Relaxed point defects in LiCu4Mg10In5Te20 (I-4)

Each is one defect in a periodic cell, named by the atoms that it adds and removes. Nearby atoms may have rearranged, and its site needn't be the most stable one. Unless it was free, the lattice is the bulk crystal's, which may come from another functional.

One Te vacancy (Cu8In10Li2Mg20Te39, charge +2), relaxed in r2SCAN+rVV10:
79
Lattice="0 0 12.6682 14.182 0 0 0 14.182 0" pbc="T T T"
Cu 8.469 2.824 0.003
Cu 2.864 5.68 0.006
Cu 5.731 11.303 0.015
Te 4.883 6.311 1.447
Te 3.654 10.656 1.419
Te 10.505 3.498 1.461
Te 0.812 5.05 1.452
Te 9.332 7.853 1.478
Te 13.332 9.188 1.459
Te 7.722 11.999 1.463
Te 6.514 2.163 1.575
Te 12.113 13.52 1.589
In 9.921 5.672 3.133
Mg 14.133 7.157 3.149
In 4.252 8.46 3.104
Mg 8.51 9.923 3.142
Mg 11.226 1.436 3.158
Mg 5.662 4.282 3.155
In 12.677 11.287 3.177
In 7.122 14.109 3.174
In 1.183 3.406 3.618
Mg 3.028 12.131 3.609
Te 7.766 5.002 4.786
Te 12.097 6.255 4.817
Te 2.074 7.906 4.795
Te 6.37 9.223 4.755
Te 9.24 0.569 4.885
Te 13.304 2.173 4.907
Te 3.608 3.461 4.909
Te 10.554 10.698 4.872
Te 0.646 11.943 4.876
Te 4.915 13.642 4.866
Mg 8.485 2.822 6.33
Cu 12.73 4.259 6.338
Li 7.122 7.139 6.306
Cu 1.443 9.92 6.297
Cu 9.962 12.738 6.329
Cu 4.249 1.445 6.401
Mg 2.834 5.746 6.394
Mg 11.382 8.481 6.351
Mg 5.72 11.395 6.356
Mg 0.009 14.167 6.412
Te 2.239 0.766 7.839
Te 10.708 3.616 7.812
Te 0.579 4.935 7.79
Te 13.623 9.256 7.799
Te 3.467 10.571 7.772
Te 7.958 12.087 7.818
Te 11.939 13.427 7.839
Te 6.262 2.092 7.858
Te 5.027 6.466 7.877
Te 9.2 7.778 7.899
Mg 1.403 2.871 9.448
In 2.857 12.732 9.425
In 11.304 1.441 9.469
In 5.664 4.303 9.491
Mg 9.932 5.669 9.534
In 14.154 7.092 9.492
Mg 4.228 8.533 9.535
In 8.538 9.941 9.532
Mg 12.762 11.31 9.468
Mg 7.13 14.142 9.464
Te 13.499 2.131 11.103
Te 0.728 12.057 11.093
Te 5.035 13.266 11.134
Te 9.156 0.828 11.176
Te 3.464 3.659 11.166
Te 7.831 4.837 11.184
Te 12.004 6.515 11.19
Te 2.156 7.65 11.178
Te 6.341 9.316 11.167
Te 10.706 10.562 11.191
Mg 4.832 1.56 12.214
Li 14.03 14.117 12.506
Mg 7.122 7.096 12.644
Cu 11.319 8.527 12.649
Mg 1.393 9.871 12.649
Mg 12.71 4.279 12.654
Mg 9.948 12.793 12.658

One Li vacancy (Cu8In10LiMg20Te40, charge -1), relaxed in r2SCAN+rVV10:
79
Lattice="0 0 12.6682 14.182 0 0 0 14.182 0" pbc="T T T"
Cu 2.821 5.65 0
Mg 4.206 1.369 0.054
Mg 9.981 12.808 0.057
Te 1.944 0.66 1.454
Te 6.49 2.153 1.462
Te 10.569 3.466 1.461
Te 0.817 4.994 1.505
Te 4.847 6.336 1.477
Te 9.34 7.849 1.476
Te 13.368 9.188 1.505
Te 3.616 10.714 1.463
Te 7.694 12.028 1.463
Te 12.243 13.522 1.456
Mg 11.372 1.351 3.135
Mg 5.661 4.224 3.131
In 9.967 5.644 3.116
Mg -0.001 7.089 3.148
In 4.212 8.537 3.119
Mg 8.52 9.955 3.133
Mg 2.813 12.829 3.135
In 7.089 -0.001 3.167
In 1.445 2.787 3.155
In 12.735 11.393 3.155
Te 9.279 0.576 4.834
Te 13.425 2.23 4.836
Te 3.597 3.453 4.847
Te 7.786 4.98 4.759
Te 12.106 6.268 4.837
Te 2.072 7.909 4.838
Te 6.395 9.195 4.76
Te 10.584 10.727 4.849
Te 0.758 11.948 4.835
Te 4.902 13.603 4.837
Cu 4.243 1.431 6.339
Mg 8.516 2.802 6.324
Cu 12.752 4.242 6.325
Mg 2.806 5.667 6.342
Li 7.095 7.089 6.333
Mg 11.381 8.512 6.341
Cu 1.431 9.938 6.325
Mg 5.671 11.377 6.324
Cu 9.941 12.751 6.34
Mg 0.003 14.18 6.333
Te 2.233 0.757 7.83
Te 6.271 2.076 7.826
Te 10.729 3.598 7.818
Te 0.578 4.904 7.829
Te 13.605 9.279 7.83
Te 3.453 10.586 7.816
Te 7.913 12.108 7.827
Te 11.951 13.426 7.828
Te 4.987 6.395 7.906
Te 9.201 7.787 7.907
Mg 7.091 0 9.514
In 11.392 1.445 9.511
Mg 1.352 2.81 9.529
In 5.642 4.213 9.547
Mg 9.955 5.66 9.534
In -0.001 7.091 9.499
Mg 4.227 8.52 9.531
In 8.535 9.968 9.547
Mg 12.829 11.37 9.528
In 2.786 12.736 9.51
Te 9.187 0.81 11.159
Te 13.523 1.937 11.208
Te 3.466 3.613 11.203
Te 7.846 4.841 11.188
Te 12.027 6.485 11.203
Te 2.156 7.691 11.201
Te 6.333 9.335 11.189
Te 10.713 10.565 11.201
Te 0.659 12.236 11.209
Te 4.994 13.364 11.156
Mg 12.814 4.2 12.608
Mg 1.373 9.977 12.608
Cu 8.533 2.815 12.664
Mg 7.094 7.089 12.667
Cu 11.366 8.531 12.667
Cu 5.651 11.363 12.665

One Cu vacancy (Cu7In10Li2Mg20Te40, charge -1), relaxed in r2SCAN+rVV10:
79
Lattice="0 0 12.6682 14.182 0 0 0 14.182 0" pbc="T T T"
Cu 2.853 5.668 0.002
Cu 11.33 8.541 0
Mg 1.444 9.935 0.045
Mg 9.873 12.752 0.066
Te 3.7 10.706 1.427
Te 7.596 12.021 1.426
Te 6.506 2.159 1.479
Te 10.557 3.487 1.469
Te 0.832 5.013 1.496
Te 4.865 6.346 1.485
Te 9.31 7.866 1.47
Te 13.355 9.176 1.496
Te 2.126 0.681 1.564
Te 12.093 13.496 1.565
Mg 5.667 4.237 3.119
In 9.936 5.681 3.112
In 4.209 8.569 3.104
Mg 8.493 10.015 3.095
In 7.118 14.14 3.142
Mg 11.325 1.422 3.199
In 1.445 2.848 3.189
Mg 0.005 7.099 3.165
In 12.754 11.324 3.21
Mg 2.882 12.697 3.162
Te 13.432 2.237 4.848
Te 7.778 4.988 4.761
Te 12.097 6.265 4.823
Te 2.082 7.913 4.835
Te 6.405 9.187 4.75
Te 4.932 13.597 4.847
Te 9.26 0.579 4.864
Te 3.614 3.471 4.859
Te 10.566 10.712 4.856
Te 0.77 11.944 4.851
Cu 4.262 1.432 6.326
Mg 8.495 2.812 6.322
Cu 12.746 4.254 6.328
Mg 2.822 5.694 6.344
Li 7.092 7.097 6.327
Mg 11.368 8.494 6.34
Cu 1.453 9.932 6.337
Mg 5.697 11.364 6.32
Cu 9.923 12.736 6.342
Mg 0.009 14.179 6.334
Te 2.243 0.763 7.807
Te 6.271 2.076 7.833
Te 10.72 3.603 7.811
Te 0.582 4.932 7.81
Te 13.604 9.26 7.805
Te 3.477 10.577 7.815
Te 7.917 12.098 7.848
Te 11.948 13.421 7.811
Te 4.994 6.414 7.91
Te 9.196 7.777 7.898
In 11.305 1.415 9.476
Mg 1.433 2.854 9.468
In 5.662 4.232 9.531
Mg 9.944 5.668 9.532
In 0.016 7.107 9.513
Mg 12.76 11.326 9.48
In 2.908 12.778 9.484
Mg 7.03 14.161 9.532
Mg 4.302 8.542 9.572
In 8.477 9.924 9.561
Te 13.494 2.092 11.097
Te 0.701 12.072 11.087
Te 9.159 0.8 11.174
Te 3.487 3.625 11.2
Te 7.851 4.843 11.19
Te 12.019 6.515 11.196
Te 2.178 7.692 11.201
Te 6.336 9.399 11.24
Te 10.691 10.565 11.186
Te 5.017 13.282 11.207
Mg 4.307 1.36 12.622
Mg 7.072 7.124 12.609
Cu 8.524 2.817 12.666
Mg 12.785 4.275 12.656
Li 0.023 14.168 12.664

One Mg vacancy (Cu8In10Li2Mg19Te40, charge -2), loosely relaxed in r2SCAN+rVV10:
79
Lattice="0 0 12.6682 14.182 0 0 0 14.182 0" pbc="T T T"
Mg 4.258 1.387 0.027
Cu 8.554 2.823 0.009
Cu 5.634 11.355 0.01
Mg 9.93 12.791 0.025
Li 0.005 14.177 -0.001
Te 6.514 2.16 1.473
Te 10.589 3.454 1.495
Te 0.824 4.99 1.513
Te 4.847 6.329 1.473
Te 9.34 7.853 1.474
Te 13.359 9.194 1.507
Te 3.599 10.727 1.495
Te 7.673 12.021 1.473
Te 2.098 0.686 1.599
Te 12.088 13.496 1.597
Mg 5.647 4.22 3.143
In 9.976 5.651 3.125
In 4.205 8.529 3.126
Mg 8.538 9.959 3.144
Mg 0 7.092 3.151
In 7.085 14.179 3.197
Mg 11.444 1.44 3.296
In 1.312 2.821 3.279
In 12.865 11.358 3.276
Mg 2.737 12.738 3.295
Te 7.786 4.979 4.756
Te 12.113 6.248 4.844
Te 2.07 7.929 4.845
Te 6.398 9.194 4.755
Te 9.268 0.562 4.866
Te 3.594 3.453 4.85
Te 10.588 10.726 4.854
Te 4.906 13.613 4.87
Te 13.507 2.056 5.002
Te 0.674 12.119 4.998
Mg 8.516 2.799 6.336
Cu 12.761 4.155 6.253
Mg 2.805 5.668 6.329
Li 7.094 7.088 6.332
Mg 11.382 8.51 6.329
Cu 1.422 10.023 6.254
Mg 5.67 11.377 6.333
Cu 4.161 1.423 6.414
Cu 10.024 12.762 6.414
Te 2.062 0.678 7.666
Te 12.13 13.502 7.658
Te 6.255 2.07 7.822
Te 10.728 3.596 7.815
Te 0.568 4.91 7.794
Te 13.617 9.273 7.795
Te 3.455 10.588 7.813
Te 7.93 12.111 7.82
Te 4.985 6.397 7.91
Te 9.2 7.785 7.909
In 11.359 1.315 9.39
Mg 1.441 2.739 9.371
Mg 12.743 11.442 9.369
In 2.824 12.867 9.389
In 5.651 4.206 9.541
Mg 9.96 5.644 9.523
In 14.181 7.091 9.466
Mg 4.222 8.536 9.521
In 8.528 9.975 9.54
Mg 7.092 14.18 9.515
Te 13.497 2.092 11.07
Te 0.688 12.081 11.068
Te 9.192 0.82 11.157
Te 3.453 3.595 11.171
Te 7.853 4.842 11.193
Te 12.023 6.507 11.192
Te 2.161 7.667 11.192
Te 6.328 9.335 11.192
Te 10.728 10.583 11.168
Te 4.991 13.358 11.158
Mg 12.799 4.253 12.641
Mg 1.391 9.923 12.64
Cu 2.826 5.63 12.66
Mg 7.095 7.089 12.667
Cu 11.357 8.548 12.654

One Mg vacancy (Cu8In10Li2Mg19Te40, charge -1, atomic moments summing to 0.7 μB), relaxed in r2SCAN+rVV10:
79
Lattice="0 0 12.6682 14.182 0 0 0 14.182 0" pbc="T T T"
Mg 4.251 1.389 0.025
Cu 8.557 2.823 0.009
Mg 7.096 7.085 0.002
Cu 5.631 11.362 0.005
Mg 9.934 12.795 0.025
Te 6.516 2.159 1.465
Te 10.588 3.451 1.493
Te 0.822 4.99 1.51
Te 4.84 6.327 1.465
Te 9.345 7.853 1.471
Te 13.361 9.208 1.519
Te 3.599 10.732 1.491
Te 7.674 12.025 1.468
Te 2.092 0.693 1.597
Te 12.089 13.517 1.604
Mg 5.647 4.221 3.134
In 9.964 5.648 3.118
Mg 14.174 7.094 3.149
In 4.215 8.534 3.115
Mg 8.534 9.96 3.138
In 7.105 0.006 3.185
Mg 11.442 1.459 3.307
In 1.315 2.828 3.275
In 12.843 11.382 3.274
Mg 2.765 12.758 3.279
Te 3.593 3.462 4.849
Te 7.778 4.982 4.751
Te 12.109 6.233 4.834
Te 2.068 7.942 4.833
Te 6.401 9.192 4.752
Te 9.28 0.568 4.876
Te 10.594 10.724 4.86
Te 4.931 13.614 4.864
Te 13.528 2.034 5.023
Te 0.708 12.102 4.992
Mg 8.492 2.804 6.331
Cu 12.751 4.141 6.251
Mg 2.808 5.682 6.332
Li 7.096 7.087 6.332
Mg 11.381 8.493 6.332
Cu 1.432 10.019 6.266
Mg 5.695 11.376 6.334
Cu 4.161 1.42 6.394
Cu 10.034 12.759 6.411
Te 2.088 0.672 7.676
Te 12.146 13.509 7.657
Te 6.231 2.063 7.834
Te 10.717 3.59 7.811
Te 0.559 4.91 7.781
Te 13.617 9.266 7.795
Te 3.475 10.575 7.813
Te 7.95 12.113 7.837
Te 4.988 6.4 7.911
Te 9.198 7.784 7.911
In 11.34 1.315 9.388
Mg 1.398 2.752 9.373
Mg 12.738 11.435 9.368
In 2.818 12.826 9.401
In 5.637 4.216 9.549
Mg 9.954 5.649 9.527
In 14.174 7.09 9.473
Mg 4.231 8.527 9.537
Mg 7.085 14.175 9.519
In 8.536 9.967 9.552
Te 13.478 2.084 11.067
Te 0.68 12.078 11.067
Te 9.186 0.82 11.157
Te 3.432 3.588 11.163
Te 7.847 4.834 11.192
Te 12.021 6.513 11.198
Te 2.156 7.66 11.193
Te 6.336 9.337 11.204
Te 10.737 10.586 11.174
Te 4.98 13.356 11.154
Mg 12.794 4.254 12.64
Mg 1.391 9.923 12.64
Cu 2.823 5.622 12.655
Cu 11.366 8.556 12.662
Li 0.004 14.178 12.665

One In vacancy (Cu8In9Li2Mg20Te40, charge -3), relaxed in r2SCAN+rVV10:
79
Lattice="0 0 12.6682 14.182 0 0 0 14.182 0" pbc="T T T"
Te 6.503 2.167 1.465
Te 10.566 3.497 1.468
Te 0.822 5.022 1.471
Te 4.857 6.317 1.477
Te 9.318 7.865 1.477
Te 13.354 9.163 1.468
Te 3.616 10.689 1.471
Te 7.679 12.016 1.465
Te 2.108 0.7 1.567
Te 12.077 13.48 1.563
Mg 5.662 4.243 3.147
In 9.985 5.69 3.137
In 4.188 8.491 3.137
Mg 8.519 9.938 3.15
In 7.089 0 3.165
Mg 11.332 1.428 3.178
In 1.398 2.898 3.196
Mg -0.001 7.093 3.166
In 12.777 11.284 3.194
Mg 2.848 12.751 3.185
Te 7.79 4.981 4.766
Te 6.388 9.194 4.764
Te 9.256 0.587 4.865
Te 13.404 2.224 4.852
Te 3.597 3.473 4.859
Te 12.109 6.265 4.86
Te 2.069 7.914 4.863
Te 10.584 10.703 4.863
Te 0.772 11.946 4.854
Te 4.925 13.591 4.868
Cu 4.229 1.439 6.343
Cu 9.956 12.741 6.343
Mg 0.002 14.179 6.336
Mg 8.514 2.829 6.367
Cu 12.853 4.259 6.384
Mg 2.672 5.626 6.443
Li 7.092 7.089 6.351
Mg 11.517 8.553 6.449
Cu 1.326 9.92 6.394
Mg 5.671 11.348 6.367
Te 2.222 0.771 7.847
Te 6.258 2.092 7.843
Te 10.732 3.638 7.817
Te 3.451 10.544 7.819
Te 7.925 12.093 7.843
Te 11.963 13.411 7.847
Te 0.502 5.112 7.928
Te 4.965 6.415 7.884
Te 9.216 7.768 7.882
Te 13.681 9.066 7.944
Mg 1.348 3.007 9.358
Mg 12.834 11.175 9.364
Mg 7.091 0 9.498
In 11.361 1.461 9.455
In 5.628 4.272 9.543
In 8.549 9.909 9.542
In 2.818 12.721 9.457
Mg 10.098 5.743 9.635
Mg 4.081 8.437 9.639
Te 13.505 2.124 11.111
Te 12.206 6.59 11.059
Te 1.973 7.593 11.066
Te 0.677 12.057 11.116
Te 9.18 0.834 11.155
Te 3.45 3.641 11.18
Te 7.861 4.872 11.151
Te 6.317 9.309 11.153
Te 10.726 10.541 11.18
Te 5.001 13.348 11.156
Mg 12.719 4.423 12.549
Li 0.003 0.001 12.647
Mg 4.26 1.422 12.631
Cu 2.821 5.761 12.612
Cu 11.346 8.415 12.607
Mg 1.462 9.761 12.556
Mg 9.922 12.76 12.631
Cu 8.529 2.865 12.655
Mg 7.088 7.089 12.664
Cu 5.65 11.317 12.656

One In vacancy (Cu8In9Li2Mg20Te40, charge -2, atomic moments summing to 0.7 μB), relaxed in r2SCAN+rVV10:
79
Lattice="0 0 12.6682 14.182 0 0 0 14.182 0" pbc="T T T"
Te 3.59 10.673 1.438
Te 6.506 2.166 1.465
Te 10.569 3.493 1.472
Te 0.815 5.015 1.484
Te 4.839 6.333 1.454
Te 9.318 7.853 1.469
Te 13.337 9.159 1.477
Te 7.675 12.013 1.465
Te 2.099 0.696 1.571
Te 12.078 13.494 1.579
Mg 5.649 4.241 3.131
In 9.974 5.68 3.133
In 4.184 8.51 3.135
Mg 8.526 9.937 3.144
In 7.091 -0.001 3.166
Mg 11.337 1.442 3.204
In 1.42 2.89 3.198
Mg -0.001 7.095 3.168
In 12.763 11.296 3.201
Mg 2.844 12.74 3.177
Te 7.778 4.992 4.754
Te 6.388 9.191 4.752
Te 9.255 0.587 4.87
Te 13.433 2.252 4.883
Te 3.598 3.48 4.868
Te 12.105 6.279 4.857
Te 2.065 7.927 4.86
Te 10.584 10.696 4.871
Te 0.764 11.946 4.853
Te 4.919 13.59 4.858
Cu 4.231 1.435 6.335
Li 7.1 7.096 6.348
Cu 9.955 12.74 6.34
Mg 0.004 14.174 6.35
Mg 8.504 2.836 6.353
Cu 12.818 4.279 6.397
Mg 2.699 5.655 6.426
Cu 1.314 9.924 6.398
Mg 5.679 11.352 6.354
Mg 11.52 8.556 6.464
Te 2.227 0.778 7.844
Te 6.258 2.087 7.838
Te 10.721 3.642 7.835
Te 3.446 10.568 7.802
Te 7.924 12.094 7.838
Te 11.959 13.406 7.842
Te 0.522 5.088 7.927
Te 4.977 6.411 7.88
Te 9.221 7.775 7.89
Te 13.703 9.045 7.966
Mg 1.359 2.977 9.398
Mg 12.819 11.172 9.362
Mg 7.094 -0.001 9.499
In 11.356 1.445 9.46
In 5.651 4.266 9.536
In 8.535 9.918 9.538
In 2.824 12.733 9.464
Mg 10.105 5.762 9.639
Mg 4.103 8.459 9.578
Te 13.496 2.122 11.118
Te 12.246 6.592 11.061
Te 2.01 7.572 11.071
Te 0.666 12.062 11.101
Te 9.181 0.832 11.16
Te 3.475 3.619 11.183
Te 7.878 4.867 11.151
Te 6.301 9.311 11.152
Te 10.716 10.537 11.182
Te 5.004 13.344 11.157
Mg 1.4 9.779 12.547
Mg 4.267 1.401 12.65
Mg 12.72 4.41 12.561
Cu 2.818 5.725 12.609
Mg 7.089 7.087 12.642
Cu 11.347 8.41 12.598
Mg 9.924 12.764 12.643
Cu 8.532 2.862 12.659
Cu 5.647 11.317 12.661
Li 14.179 14.18 12.651

One interstitial Te atom (Cu8In10Li2Mg20Te41, charge -2), loosely relaxed in r2SCAN+rVV10:
81
Lattice="0 0 12.6682 14.182 0 0 0 14.182 0" pbc="T T T"
Cu 2.885 5.568 0.041
Mg 10.035 12.795 0.032
Li 0.002 14.102 0.034
Cu 8.508 2.921 0.117
Mg 12.807 4.485 0.241
Te 9.285 7.647 1.197
Te 7.629 12.162 1.302
Te 3.642 10.627 1.363
Te 2.147 0.704 1.547
Te 6.485 2.229 1.545
Te 4.866 6.29 1.532
Te 10.561 3.515 1.583
Te 13.335 9.183 1.568
Te 0.921 5.065 1.669
Te 12.152 13.393 1.697
Mg 7.9 9.689 2.503
In 4.025 8.47 3.13
Mg 3.088 12.763 3.062
In 7.195 0.04 3.18
Mg 11.385 1.378 3.218
Mg 5.673 4.247 3.245
In 9.932 5.743 3.189
Mg 14.106 7.115 3.248
In 1.403 2.798 3.272
In 12.646 11.218 3.513
Te 9.926 10.188 4.135
Te 6.245 9.111 4.654
Te 1.124 11.921 4.694
Te 5.039 13.587 4.84
Te 9.349 0.461 4.904
Te 13.43 2.158 4.945
Te 3.61 3.408 4.914
Te 7.817 4.944 4.857
Te 12.044 6.357 4.941
Te 1.996 7.866 4.929
Cu 9.586 12.172 5.745
Mg 11.377 8.9 6.197
Cu 12.742 4.261 6.333
Li 7.143 7.135 6.323
Mg 5.759 11.324 6.286
Te 12.053 11.789 6.267
Mg 14.1 13.901 6.345
Cu 4.274 1.359 6.361
Mg 8.621 2.733 6.385
Mg 2.817 5.631 6.382
Cu 1.484 9.978 6.364
Te 2.22 0.692 7.767
Te 6.315 2.034 7.807
Te 0.61 4.804 7.843
Te 9.272 7.924 7.833
Te 3.555 10.54 7.822
Te 7.977 12.121 7.777
Te 10.719 3.784 7.901
Te 5.02 6.399 7.895
Te 13.708 9.145 7.878
Te 12.17 14.092 8.417
Mg 12.781 11.483 9.233
In 2.868 12.731 9.434
Mg 7.221 0.012 9.505
Mg 1.384 2.716 9.508
In 5.67 4.183 9.483
Mg 9.953 5.868 9.535
In 0.119 7.01 9.517
In 8.59 10.014 9.518
Mg 4.261 8.499 9.563
In 11.362 1.946 9.944
Te 7.868 4.797 11.101
Te 10.799 10.622 11.126
Te 0.703 12.029 11.058
Te 5.036 13.382 11.093
Te 3.5 3.589 11.157
Te 12.082 6.539 11.205
Te 6.401 9.312 11.164
Te 9.158 0.899 11.33
Te 2.241 7.613 11.265
Te 13.652 2.322 11.493
Mg 6.99 6.957 12.539
Cu 11.391 8.595 12.634
Cu 5.631 11.344 12.56
Mg 4.327 1.405 12.666
Mg 1.342 9.863 12.654

One interstitial Te atom (Cu8In10Li2Mg20Te41, charge -1, atomic moments summing to 0.6 μB), loosely relaxed in r2SCAN+rVV10:
81
Lattice="0 0 12.6682 14.182 0 0 0 14.182 0" pbc="T T T"
Mg 10.022 12.773 0.044
Cu 8.497 2.873 0.057
Mg 1.364 9.777 0.056
Mg 12.776 4.503 0.189
Te 9.325 7.763 1.322
Te 3.678 10.589 1.367
Te 7.668 12.084 1.362
Te 2.082 0.68 1.509
Te 6.45 2.207 1.47
Te 10.536 3.502 1.518
Te 4.842 6.29 1.462
Te 0.897 5.061 1.607
Te 13.321 9.25 1.618
Te 12.157 13.425 1.636
Mg 8.157 9.787 2.809
Mg 3.058 12.738 3.006
In 7.123 0.04 3.112
In 9.908 5.696 3.145
In 4.11 8.45 3.123
Mg 11.368 1.382 3.161
In 1.42 2.815 3.209
Mg 5.639 4.24 3.161
Mg 14.124 7.134 3.195
In 12.739 11.373 3.582
Te 10.144 10.339 4.55
Te 6.292 9.111 4.712
Te 9.268 0.553 4.81
Te 7.758 4.983 4.786
Te 1.184 11.88 4.754
Te 5.003 13.574 4.797
Te 13.436 2.168 4.87
Te 3.616 3.391 4.867
Te 12.067 6.24 4.855
Te 2.034 7.83 4.88
Cu 9.588 12.443 5.961
Mg 0.198 14.057 6.195
Cu 4.37 1.378 6.315
Mg 8.542 2.791 6.301
Cu 12.759 4.21 6.311
Mg 2.812 5.6 6.348
Li 7.091 7.098 6.338
Mg 11.329 8.538 6.292
Mg 5.686 11.322 6.279
Cu 1.513 9.889 6.353
Te 12.046 12.43 6.515
Te 2.389 0.723 7.79
Te 6.343 2.062 7.817
Te 10.695 3.729 7.81
Te 0.589 4.811 7.805
Te 13.637 9.179 7.767
Te 3.529 10.5 7.839
Te 7.874 12.112 7.823
Te 4.986 6.376 7.89
Te 9.182 7.809 7.897
Te 12.839 14.142 8.737
Mg 12.787 11.362 9.3
In 0.029 7.024 9.446
Mg 1.337 2.712 9.476
In 5.634 4.19 9.503
In 8.551 9.98 9.52
In 2.849 12.685 9.456
Mg 7.092 14.177 9.51
Mg 9.93 5.758 9.564
Mg 4.246 8.46 9.574
In 11.193 1.853 9.797
Te 3.445 3.572 11.133
Te 7.833 4.807 11.142
Te 10.763 10.613 11.116
Te 0.734 11.914 11.116
Te 4.999 13.34 11.143
Te 12.033 6.581 11.186
Te 2.159 7.592 11.194
Te 6.381 9.288 11.166
Te 9.096 0.819 11.275
Te 13.504 2.329 11.383
Mg 4.26 1.391 12.639
Cu 2.844 5.573 12.646
Mg 7.057 7.011 12.614
Cu 5.676 11.316 12.586
Li 14.151 14.109 12.588
Cu 11.408 8.625 12.667

One interstitial In atom (Cu8In11Li2Mg20Te40, charge +3), relaxed in r2SCAN+rVV10:
81
Lattice="0 0 12.6682 14.182 0 0 0 14.182 0" pbc="T T T"
Cu 8.476 2.853 0.015
Cu 5.735 11.334 0.013
Te 10.536 3.511 1.428
Te 0.822 5.075 1.416
Te 13.384 9.125 1.413
Te 3.672 10.684 1.421
Te 6.498 2.179 1.515
Te 4.871 6.342 1.461
Te 9.344 7.853 1.466
Te 7.712 12.02 1.513
Te 2.201 0.776 1.656
Te 12.007 13.44 1.668
Mg 5.702 4.293 3.14
In 9.92 5.67 3.111
Mg 0.01 7.099 3.14
In 4.285 8.526 3.105
Mg 8.5 9.903 3.138
In 7.106 0.01 3.176
Mg 11.122 1.539 3.227
In 1.582 3.161 3.237
In 12.613 11.043 3.232
Mg 3.086 12.666 3.209
In 0.022 0.002 3.264
Te 13.459 2.249 4.85
Te 7.8 4.998 4.78
Te 12.125 6.224 4.774
Te 2.082 7.965 4.768
Te 6.404 9.184 4.778
Te 0.754 11.925 4.843
Te 9.231 0.554 4.927
Te 4.973 13.634 4.92
Te 3.691 3.54 4.955
Te 10.512 10.647 4.951
Mg 8.469 2.823 6.338
Li 7.102 7.091 6.325
Mg 5.742 11.366 6.332
Cu 4.29 1.474 6.359
Mg 2.841 5.802 6.369
Mg 11.373 8.392 6.37
Cu 9.917 12.709 6.359
Cu 12.692 4.411 6.469
Cu 1.522 9.774 6.469
Mg 0.019 14.17 6.598
Te 2.299 0.792 7.849
Te 10.714 3.564 7.811
Te 0.627 4.922 7.791
Te 13.587 9.265 7.796
Te 3.502 10.623 7.81
Te 11.91 13.392 7.847
Te 6.269 2.109 7.864
Te 5.019 6.454 7.907
Te 9.186 7.736 7.899
Te 7.937 12.081 7.865
Mg 7.108 0.004 9.476
In 11.329 1.416 9.492
Mg 1.431 2.871 9.492
In 5.66 4.28 9.53
Mg 9.942 5.643 9.532
In 0.009 7.091 9.486
Mg 4.268 8.548 9.539
In 8.539 9.905 9.526
Mg 12.779 11.316 9.493
In 2.879 12.768 9.492
Te 13.506 2.086 11.107
Te 0.703 12.1 11.112
Te 9.156 0.866 11.173
Te 3.48 3.657 11.195
Te 7.847 4.844 11.184
Te 12.026 6.506 11.162
Te 2.177 7.675 11.157
Te 6.366 9.333 11.191
Te 10.725 10.523 11.186
Te 5.056 13.317 11.166
Mg 4.465 1.451 12.487
Mg 9.757 12.728 12.489
Li 0.017 0.008 12.635
Mg 12.761 4.273 12.617
Cu 2.873 5.698 12.649
Mg 7.111 7.088 12.647
Mg 1.45 9.909 12.611
Cu 11.338 8.491 12.651

Te in place of one Li atom (Cu8In10LiMg20Te41, charge -1), loosely relaxed in r2SCAN+rVV10:
80
Lattice="0 0 12.6682 14.182 0 0 0 14.182 0" pbc="T T T"
Mg 4.263 1.416 0.022
Cu 2.868 5.666 0.015
Cu 11.41 8.548 0.024
Cu 5.648 11.328 0.013
Mg 13 4.134 0.101
Mg 10.005 12.77 0.092
Te 10.632 3.41 1.447
Te 6.537 2.134 1.468
Te 4.897 6.343 1.463
Te 9.377 7.807 1.466
Te 3.621 10.675 1.489
Te 7.691 11.993 1.458
Te 12.266 13.473 1.505
Te 0.929 5.111 1.642
Te 13.392 9.173 1.56
Te 2.208 0.672 1.721
Mg 5.627 4.206 3.089
In 9.998 5.593 3.091
In 4.236 8.499 3.138
Mg 8.487 9.886 3.093
Mg 11.382 1.317 3.154
In 12.709 11.346 3.203
In 7.057 14.129 3.162
In 1.481 2.882 3.269
Mg 0.019 7.144 3.27
Mg 2.834 12.658 3.286
Te 7.74 5.029 4.661
Te 9.255 0.516 4.81
Te 6.405 9.176 4.777
Te 10.53 10.62 4.816
Te 13.424 2.228 4.857
Te 3.664 3.458 4.93
Te 12.097 6.243 4.86
Te 2.126 7.936 4.899
Te 0.708 11.92 4.914
Te 4.912 13.58 4.907
Mg 8.326 2.782 6.133
Li 7.192 7.09 6.344
Cu 9.862 12.641 6.26
Mg 14.172 0.016 6.367
Cu 4.224 1.406 6.416
Cu 12.765 4.239 6.366
Mg 2.89 5.708 6.376
Mg 11.362 8.469 6.371
Cu 1.432 9.928 6.394
Mg 5.672 11.336 6.356
Te 10.523 3.59 7.565
Te 11.915 13.238 7.719
Te 0.673 4.889 7.795
Te 13.599 9.211 7.844
Te 2.195 0.748 7.897
Te 6.273 2.043 7.861
Te 5.086 6.416 7.911
Te 3.457 10.572 7.859
Te 7.907 12.048 7.854
Te 9.26 7.703 7.996
In 10.85 1.188 9.125
In 0.018 7.022 9.511
Mg 4.253 8.497 9.547
Mg 12.805 11.273 9.539
In 2.718 12.698 9.544
Mg 6.967 14.084 9.521
In 5.744 4.239 9.557
Mg 10.125 5.543 9.577
In 8.547 9.906 9.57
Mg 1.386 2.764 9.673
Te 12.757 2.815 10.194
Te 9.039 0.705 11.187
Te 3.565 3.668 11.193
Te 7.953 4.82 11.192
Te 2.179 7.668 11.197
Te 6.345 9.305 11.214
Te 10.704 10.549 11.228
Te 0.601 12.142 11.232
Te 4.91 13.323 11.203
Te 12.113 6.497 11.32
Te 0.23 1.713 12.153
Mg 1.38 9.913 12.634
Cu 8.574 2.789 12.665
Mg 7.151 7.054 12.654
